Relaxed surfaces of ReTa7RhNb7O40 (Cm)

Miller indices refer to the conventional cell with roughly a = 14.2 Å, b = 11.4 Å, c = 12.3 Å, beta = 90.1°. A slab's termination, or an adsorbate's site, needn't be the most stable one. Unless it was free, the lattice is the bulk crystal's, which may come from another functional.

A (001) slab (7 Nb, 40 O, 1 Re, 1 Rh and 7 Ta atoms), relaxed in r2SCAN with the first 24 atoms held:
56
Lattice="9.1393 0 0 2.02 8.9132 0 0 0 28.4457" pbc="T T F"
Nb 8.101 2.8 11.852
Nb 4.521 7.282 11.852
O 3.744 2.99 12.148
O 9.341 7.461 12.135
O 8.256 4.69 12.586
O 6.398 7.015 12.586
O 2.653 0.209 12.694
O 0.79 2.541 12.694
Ta 8.078 6.452 13.044
Ta 2.482 1.983 13.139
O 7.298 2.22 13.524
O 3.778 6.627 13.524
O 2.79 2.229 14.897
O 8.287 6.619 14.874
Ta 7.026 1.943 15.37
Ta 3.448 6.422 15.37
O 7.148 0.168 15.789
O 5.392 2.547 15.812
O 3.676 4.696 15.812
O 1.744 6.934 15.789
O 8.278 2.898 16.363
O 4.656 7.433 16.363
Rh 3.599 2.875 16.543
Nb 9.007 7.194 16.623
O 9.926 4.239 7.606
O 6.328 8.744 7.606
Ta 4.704 0.136 9.252
Ta 1.172 4.558 9.252
O 4.634 2.012 9.586
O 2.986 4.074 9.586
O 10.191 6.442 9.584
O 8.535 8.515 9.584
O 9.116 3.573 10.354
O 5.499 8.101 10.354
Nb 4.56 3.642 10.607
Nb 10.134 8.094 10.556
O 8.224 1.047 11.088
O 6.416 3.333 11.1
O 4.669 5.52 11.1
O 2.839 7.79 11.088
O 3.606 1.03 17.266
O 1.801 3.289 17.266
O 9.132 5.47 17.482
O 7.353 7.697 17.482
Nb 9.274 3.555 17.788
Nb 5.517 8.259 17.788
O 10.103 8.07 18.059
O 4.487 3.584 18.252
O 7.269 3.989 18.812
O 5.497 6.208 18.812
O 9.163 2.03 18.969
O 4.006 8.488 18.969
Ta 0.139 0.111 19.183
Re 5.645 4.509 19.167
O 5.341 4.266 20.812
O 10.848 8.665 20.804

A (010) slab (14 Nb, 80 O, 2 Re, 2 Rh and 14 Ta atoms), relaxed in r2SCAN with the first 72 atoms held:
112
Lattice="12.2514 0 0 0.1512 14.2812 0 0 0 29.2791" pbc="T T F"
O 9.723 0.092 11.788
Nb 11.705 1.139 11.788
O 7.137 1.283 11.788
O 1.015 2.209 11.788
Rh 5.412 2.348 11.788
O 3.777 3.4 11.788
Ta 2.023 3.813 11.788
Ta 8.104 6.906 11.788
O 9.917 7.314 11.788
Nb 11.666 8.235 11.788
O 7.142 8.482 11.788
O 1.077 9.327 11.788
Nb 5.569 9.708 11.788
O 3.831 10.648 11.788
Ta 2.003 10.934 11.788
Re 8.164 14.071 11.788
O 10.75 2.326 13.131
O 4.668 1.159 13.163
O 6.153 3.494 13.2
O 12.316 7.146 13.214
O 4.721 8.413 13.162
O 10.91 9.549 13.154
O 6.254 10.756 13.209
O 7.751 13.164 13.186
O 12.331 14.261 13.201
O 1.588 4.791 13.28
O 7.683 5.929 13.282
O 1.555 11.9 13.276
Nb 6.764 4.541 14.473
Ta 10.386 3.349 14.621
O 11.375 4.908 14.563
O 5.268 5.82 14.589
Nb 0.759 6.067 14.624
Ta 4.292 7.405 14.625
O 8.66 10.892 14.601
O 2.518 14.179 14.608
Ta 4.216 0.264 14.654
O 8.584 3.752 14.678
O 2.442 7.039 14.671
Ta 10.461 10.49 14.658
O 11.45 12.049 14.716
O 5.344 12.961 14.69
Nb 0.835 13.208 14.655
Nb 6.84 11.682 14.806
O 1.48 4.759 16.003
O 1.664 11.932 15.999
O 7.758 13.07 15.998
O 12.24 0.006 16.065
O 4.646 1.272 16.117
O 10.835 2.408 16.125
O 6.178 3.616 16.07
O 7.675 6.024 16.093
O 12.256 7.121 16.079
O 4.744 8.299 16.117
O 10.826 9.467 16.148
O 6.228 10.635 16.079
O 9.842 0.173 17.491
Nb 11.59 1.095 17.491
O 7.066 1.341 17.491
O 1.002 2.187 17.491
Nb 5.494 2.567 17.491
O 3.755 3.507 17.491
Ta 1.928 3.794 17.491
Re 8.089 6.931 17.491
O 9.799 7.233 17.491
Nb 11.781 8.28 17.491
O 7.213 8.424 17.491
O 1.09 9.35 17.491
Rh 5.488 9.488 17.491
O 3.852 10.541 17.491
Ta 2.098 10.954 17.491
Ta 8.179 14.047 17.491
O 4.763 8.313 7.443
O 10.858 2.27 7.569
O 11.769 5.032 8.324
O 2.338 6.709 8.318
O 8.525 3.928 8.433
O 5.568 5.586 8.355
Ta 4.329 7.15 8.631
Ta 10.465 3.501 8.697
Nb 0.795 6.106 9.119
Nb 6.925 4.591 9.178
O 12.137 7.429 10.07
O 4.648 7.889 10.243
O 11.909 0.252 10.339
O 6.163 3.425 10.281
O 1.562 4.944 10.331
O 7.713 5.897 10.262
O 10.819 2.847 10.351
O 6.186 10.443 10.36
O 1.524 11.793 10.351
O 7.762 13.188 10.405
O 6.11 3.302 18.919
O 1.448 4.653 18.929
O 7.686 6.047 18.874
O 11.985 7.393 18.94
O 10.895 9.987 18.928
O 1.638 12.085 18.948
O 4.573 0.748 19.036
O 6.238 10.566 18.998
O 7.788 13.038 19.017
O 12.061 0.289 19.209
Nb 7 11.732 20.101
Nb 0.87 13.246 20.16
Ta 4.253 0.01 20.648
Ta 10.541 10.642 20.582
O 8.601 11.068 20.847
O 5.643 12.727 20.924
O 11.845 12.172 20.955
O 2.413 13.849 20.962
O 10.934 9.411 21.71
O 4.687 1.173 21.836

A (110) slab (14 Nb, 80 O, 2 Re, 2 Rh and 14 Ta atoms), relaxed in r2SCAN with the first 66 atoms held:
112
Lattice="9.1393 0 0 -0.1013 12.251 0 0 0 34.2888" pbc="T T F"
Ta 2.137 7.971 11.729
Ta 6.665 10.29 11.736
O 4.774 1.476 11.883
O 0.13 4.571 11.863
O 1.024 12.174 12.694
O 5.7 6.049 12.755
O 1.971 7.548 13.506
O 6.531 10.653 13.538
Ta 0.008 4.141 13.635
Ta 4.603 1.91 13.66
O 0.281 2.294 13.899
O 4.912 3.666 13.917
O 2.911 1.461 14.216
O 7.514 4.579 14.242
Nb 1.083 0.617 14.469
O 1.26 5.127 14.596
Rh 5.721 5.308 14.574
O 5.865 0.912 14.661
O 8.396 12.099 14.948
O 3.937 6.034 14.963
O 1.938 11.24 15.145
O 6.538 7.04 15.239
Nb 2.32 6.632 15.304
Nb 6.613 11.609 15.329
O 0.143 7.526 15.644
O 4.855 10.639 15.637
O 2.793 8.457 15.957
O 7.447 9.634 15.982
Re 7.697 7.926 16.171
Ta 3.129 10.261 16.163
O 1.238 1.339 16.363
O 5.798 4.565 16.391
O 2.051 6.044 17.129
O 6.633 12.084 17.156
O 7.537 7.511 17.829
O 2.921 10.708 17.926
Ta 1.06 1.785 18.129
Ta 5.57 4.111 18.114
O 5.899 2.264 18.307
O 1.269 3.615 18.307
O 3.865 4.527 18.629
O 8.52 1.323 18.689
Nb 1.989 5.359 18.894
Nb 6.643 0.587 18.95
O 2.323 0.87 19.131
O 6.777 5.097 19.131
O 0.277 6.029 19.35
O 4.824 12.13 19.378
O 2.933 6.939 19.659
O 7.423 11.21 19.721
Nb 3.089 11.465 19.813
Nb 7.692 6.601 20.02
O 5.856 7.505 20.085
O 1.216 10.694 20.06
O 8.421 8.428 20.353
O 3.823 9.722 20.388
Ta 4.157 7.912 20.642
Ta 8.685 10.231 20.649
O 6.794 1.417 20.796
O 2.15 4.513 20.776
O 3.044 12.115 21.607
O 7.72 5.99 21.668
O 3.991 7.489 22.419
Ta 2.028 4.082 22.548
O 8.551 10.594 22.451
Ta 6.623 1.851 22.573
O 8.422 1.536 7.315
O 3.744 4.506 7.391
O 9.013 6.143 8.238
Ta 8.077 1.743 8.983
Ta 3.528 4.187 9.071
O 6.27 1.054 9.312
O 3.869 2.282 9.415
O 8.273 3.545 9.409
O 1.777 4.535 9.541
Nb -0.036 5.367 9.752
O 0.25 0.656 9.94
Nb 4.591 0.728 10.141
O 4.707 5.302 10.073
O 2.777 12.063 10.213
O 7.335 6.138 10.439
O 1.001 6.933 10.775
O 5.37 11.289 10.876
Nb 1.041 11.56 10.943
Nb 5.688 6.619 11.079
O 8.351 10.729 11.088
O 3.849 7.644 11.181
O 1.702 9.783 11.3
O 6.353 8.534 11.376
O 6.866 3.638 22.855
O 2.418 2.312 22.967
O 0.351 4.454 23.14
O 4.94 1.42 23.192
Nb 3.098 0.474 23.332
Rh 7.723 5.261 23.441
O 7.847 0.897 23.604
O 3.202 5.132 23.606
O 5.907 6.009 23.923
O 1.345 12.147 23.861
Nb 4.282 6.703 24.1
O 8.651 6.931 24.169
O 3.946 11.4 24.365
Nb 8.579 11.569 24.408
O 6.884 10.536 24.652
O 0.471 9.527 24.823
O 2.253 7.279 24.915
O 4.705 8.312 25.014
Re 0.61 7.837 25.177
Ta 5.15 10.204 25.257
O 8.808 12.008 26.04
O 0.203 7.563 26.794
O 5.085 10.546 26.942

A (11-1) slab (14 Nb, 80 O, 2 Re, 2 Rh and 14 Ta atoms), relaxed in r2SCAN with the first 46 atoms held:
112
Lattice="9.1393 0 0 1.9186 15.1026 0 0 0 29.1155" pbc="T T F"
O 9.341 15.094 11.843
Nb 4.521 14.76 11.863
O 9.913 9.456 12.033
O 4.518 7.889 12.289
O 7.262 8.52 12.33
O 10.04 12.435 12.294
Re 5.677 9.153 12.519
Nb 9.439 7.597 12.583
O 2.804 14.44 12.628
Ta 7.127 4.602 12.706
O 1.917 6.913 12.66
Rh 3.701 6.098 12.775
O 2.754 1.416 12.864
O 5.494 5.314 12.937
O 8.379 5.965 12.899
O 2.892 4.385 13.214
O 5.403 13.899 13.447
Nb 10.208 14.16 13.371
Ta 2.584 2.815 14.042
O 7.4 3.266 14.009
O 8.335 13.683 14.026
O 5.517 9.798 14.103
O 8.245 0.641 14.435
O 9.17 8.2 14.403
O 3.778 6.57 14.68
O 0.891 2.781 14.756
Ta 6.665 13.657 14.774
O 1.803 13.093 14.863
O 3.845 2.6 15.44
Nb 8.202 2.249 15.458
O 6.401 12.027 15.599
O 10.053 10.416 15.917
O 3.836 11.123 15.928
O 6.531 15.014 16.014
Ta 2.137 11.781 16.137
Nb 9.108 8.688 16.232
O 7.396 9.499 16.205
O 6.478 1.911 16.299
Ta 3.55 7.221 16.339
Nb 5.672 10.356 16.409
O 1.845 7.86 16.509
O 8.357 3.949 16.562
O 4.757 8.617 16.578
O 8.388 6.934 16.788
Nb 4.694 1.74 16.896
O 9.159 1.333 16.965
O 8.33 11.904 6.896
O 1.89 1.232 7.519
O 7.824 7.884 8.062
O 4.625 6.778 8.179
Ta 5.89 8.12 8.225
O 3.648 12.114 8.227
O 1.814 6.261 8.508
Nb 8.153 12.209 8.567
O 8.156 5.127 8.685
O 8.741 2.543 8.828
O 5.408 4.295 8.785
Ta 9.134 6.668 8.844
O 5.153 9.622 8.833
Ta 1.479 2.042 8.979
O 2.615 3.632 8.998
Nb 3.575 5.274 9.064
O 6.413 11.952 9.084
O 8.559 14.022 9.133
Nb 7.068 3.498 9.202
O 6.249 1.804 9.592
O 9.315 11.087 9.637
Nb 4.52 11.639 9.606
O 1.9 0.865 10.387
Ta 6.213 0.151 10.469
O 9.092 7.143 10.567
O 2.972 10.832 10.641
O 4.487 13.214 10.742
O 3.668 5.652 10.765
O 7.314 3.861 10.992
O 6.47 15.047 11.131
Ta 10.371 11.009 11.187
O 5.505 10.457 11.409
O 3.911 5.685 17.437
O 2.882 1.189 17.601
O 2.039 12.573 17.734
Ta 8.272 5.339 17.76
O 4.88 3.16 18.018
O 9.213 9.201 18.199
O 5.764 10.732 18.158
Ta 1.237 1.224 18.388
O 5.306 0.32 18.549
O 3.166 8.106 18.489
O 6.708 5.125 18.734
Nb 4.772 5.02 18.991
O 9.614 5.297 18.975
O 2.948 14.742 19.338
O 1.212 2.744 19.407
O 6.796 12.729 19.637
O 9.377 13.991 19.631
Re 7.675 14.245 19.768
Ta 9.273 9.865 19.899
O 10.072 11.483 19.854
O 4.035 11.927 19.898
Nb 2.399 12.92 19.925
O 4.744 6.595 19.973
Rh 5.637 10.867 20.047
O 3.642 4.107 20.146
Ta 3.26 7.967 20.219
Nb 1.718 4.537 20.409
O 7.427 10.07 20.4
O 4.61 9.405 20.64
O 2.296 6.355 20.713
O 1.519 8.886 20.72
O 7.36 14.911 21.289
O 2.21 13.213 21.599
O 1.069 4.125 21.92
